Computed properties of CaSc2Ge2 (P4mm)

This crystal was modelled from CaSc2Si2 (P4mm; itself a randomly generated crystal) by replacing Si by Ge.

Structure relaxed by PBEsol in the program GPAW. Also run on that structure: the hybrid HSE06 (VASP) and r2SCAN (VASP). Relaxed separately: the machine-learned potential PET-OMAD-S.

Computing times, on virtual CPUs of a shared server
Method | k-points | One run
PBEsol (GPAW) | 6×6×4 | 85 s on 2 CPUs
r2SCAN (VASP) | 6×6×4 | not given
HSE06 (VASP) | 3×3×3 | not given
PET-OMAD-S | n/a | under 1 s on 1 CPU
One run is the wall time to compute the 5-atom cell from scratch, at fixed geometry with those k-points, plus any analysis of its bands, orbitals and charges, which differs between methods.

A machine-learned potential finds that this structure, once disturbed, distorts and gains at least 148 meV per atom. The HSE06 k-mesh misses a band edge, which was reached by a step of 0.46 eV along the PBEsol bands.

The crystal is tetragonal (P4mm). Its primitive cell in JSON:
{"lattice_angstrom": [[4.8093, 0.0, 0.0], [0.0, 4.8093, 0.0], [0.0, 0.0, 6.3568]], "species": ["Ge", "Ge", "Ca", "Sc", "Sc"], "fractional": [[0.0, 0.0, 0.2695], [0.5, 0.5, 0.8978], [0.5, 0.5, 0.4486], [0.0, 0.5, 0.05], [0.5, 0.0, 0.05]]}

Property | Method and value
Band gap (eV) | PBEsol gives 0.12, HSE06 gives 0.75, r2SCAN gives 0.37
Formation energy (eV/atom) | PBEsol gives −0.412, PET-OMAD-S gives −0.436
Volume per atom (Å³) | PBEsol gives 29.41, PET-OMAD-S gives 29.26
Bulk modulus (GPa) | PET-OMAD-S gives 38
Harmonic-mean hole mass (m_e) | r2SCAN gives 0.50

At 0 K, PET-OMAD-S finds no imaginary vibration in a supercell of 40 atoms.